Relaxed structures: KTlTeSe4

Biaxial strain was applied to KTlTeSe4 in the (001) plane. Positive strain is tensile. Indices refer to the conventional cell of the ordered crystal (Cm). The atoms and the rest of the lattice relaxed, so that the only stress is the imposed one.

KTlTeSe4 (Cm), +0.8% biaxial strain in the (001) plane, relaxed in r2SCAN:
{"group": "Cm", "cell": {"a": 10.76, "b": 8.595, "c": 5.177, "beta": 115.65}, "sites": [["K", "2a", 0.4999, 0.5, 0.991], ["Se", "4b", 0.244, 0.2411, 0.9426], ["Se", "4b", 0.4212, 0.2344, 0.4187], ["Te", "2a", 0.329, 0, 0.6791], ["Tl", "2a", 0.1414, 0.5, 0.3229]]}

KTlTeSe4 (Cm), +0.8% biaxial strain in the (001) plane, relaxed in PBEsol:
{"group": "Cm", "cell": {"a": 10.523, "b": 8.474, "c": 5.107, "beta": 117.51}, "sites": [["K", "2a", 0.4999, 0.5, 0.9923], ["Se", "4b", 0.2387, 0.2448, 0.929], ["Se", "4b", 0.4263, 0.2352, 0.4316], ["Te", "2a", 0.3276, 0, 0.679], ["Tl", "2a", 0.1435, 0.5, 0.3232]]}

KTlTeSe4 (Cm), +1.6% biaxial strain in the (001) plane, relaxed in r2SCAN:
{"group": "Cm", "cell": {"a": 10.846, "b": 8.663, "c": 5.152, "beta": 115.8}, "sites": [["K", "2a", 0.4993, 0.5, 0.9899], ["Se", "4b", 0.2443, 0.2398, 0.9421], ["Se", "4b", 0.4218, 0.2329, 0.4198], ["Te", "2a", 0.3293, 0, 0.6794], ["Tl", "2a", 0.1401, 0.5, 0.3225]]}

KTlTeSe4 (Cm), +1.6% biaxial strain in the (001) plane, relaxed in PBEsol:
{"group": "Cm", "cell": {"a": 10.607, "b": 8.541, "c": 5.078, "beta": 117.6}, "sites": [["K", "2a", 0.4989, 0.5, 0.991], ["Se", "4b", 0.239, 0.2434, 0.9285], ["Se", "4b", 0.4269, 0.2338, 0.4327], ["Te", "2a", 0.3278, 0, 0.6791], ["Tl", "2a", 0.1422, 0.5, 0.3232]]}

KTlTeSe4 (Cm), +2.4% biaxial strain in the (001) plane, relaxed in r2SCAN:
{"group": "Cm", "cell": {"a": 10.932, "b": 8.731, "c": 5.128, "beta": 115.98}, "sites": [["K", "2a", 0.4987, 0.5, 0.9888], ["Se", "4b", 0.2447, 0.2383, 0.9413], ["Se", "4b", 0.4224, 0.2316, 0.4208], ["Te", "2a", 0.3295, 0, 0.6797], ["Tl", "2a", 0.1384, 0.5, 0.3229]]}

KTlTeSe4 (Cm), +2.4% biaxial strain in the (001) plane, relaxed in PBEsol:
{"group": "Cm", "cell": {"a": 10.691, "b": 8.608, "c": 5.049, "beta": 117.71}, "sites": [["K", "2a", 0.4981, 0.5, 0.9896], ["Se", "4b", 0.2394, 0.242, 0.928], ["Se", "4b", 0.4276, 0.2323, 0.4338], ["Te", "2a", 0.328, 0, 0.6791], ["Tl", "2a", 0.1408, 0.5, 0.3233]]}

KTlTeSe4 (Cm), +2.4% biaxial strain in the (001) plane, other dimensions held, relaxed in r2SCAN:
{"group": "Cm", "cell": {"a": 10.93, "b": 8.731, "c": 5.229, "beta": 116.08}, "sites": [["K", "2a", 0.4994, 0.5, 0.9879], ["Se", "4b", 0.2463, 0.2377, 0.9439], ["Se", "4b", 0.4207, 0.2306, 0.4188], ["Te", "2a", 0.3296, 0, 0.6796], ["Tl", "2a", 0.1378, 0.5, 0.3227]]}

KTlTeSe4 (Cm), +2.4% biaxial strain in the (001) plane, other dimensions held, relaxed in PBEsol:
{"group": "Cm", "cell": {"a": 10.69, "b": 8.608, "c": 5.165, "beta": 118.02}, "sites": [["K", "2a", 0.4991, 0.5, 0.9879], ["Se", "4b", 0.241, 0.2409, 0.9301], ["Se", "4b", 0.4257, 0.2314, 0.4309], ["Te", "2a", 0.3282, 0, 0.6791], ["Tl", "2a", 0.1401, 0.5, 0.3265]]}
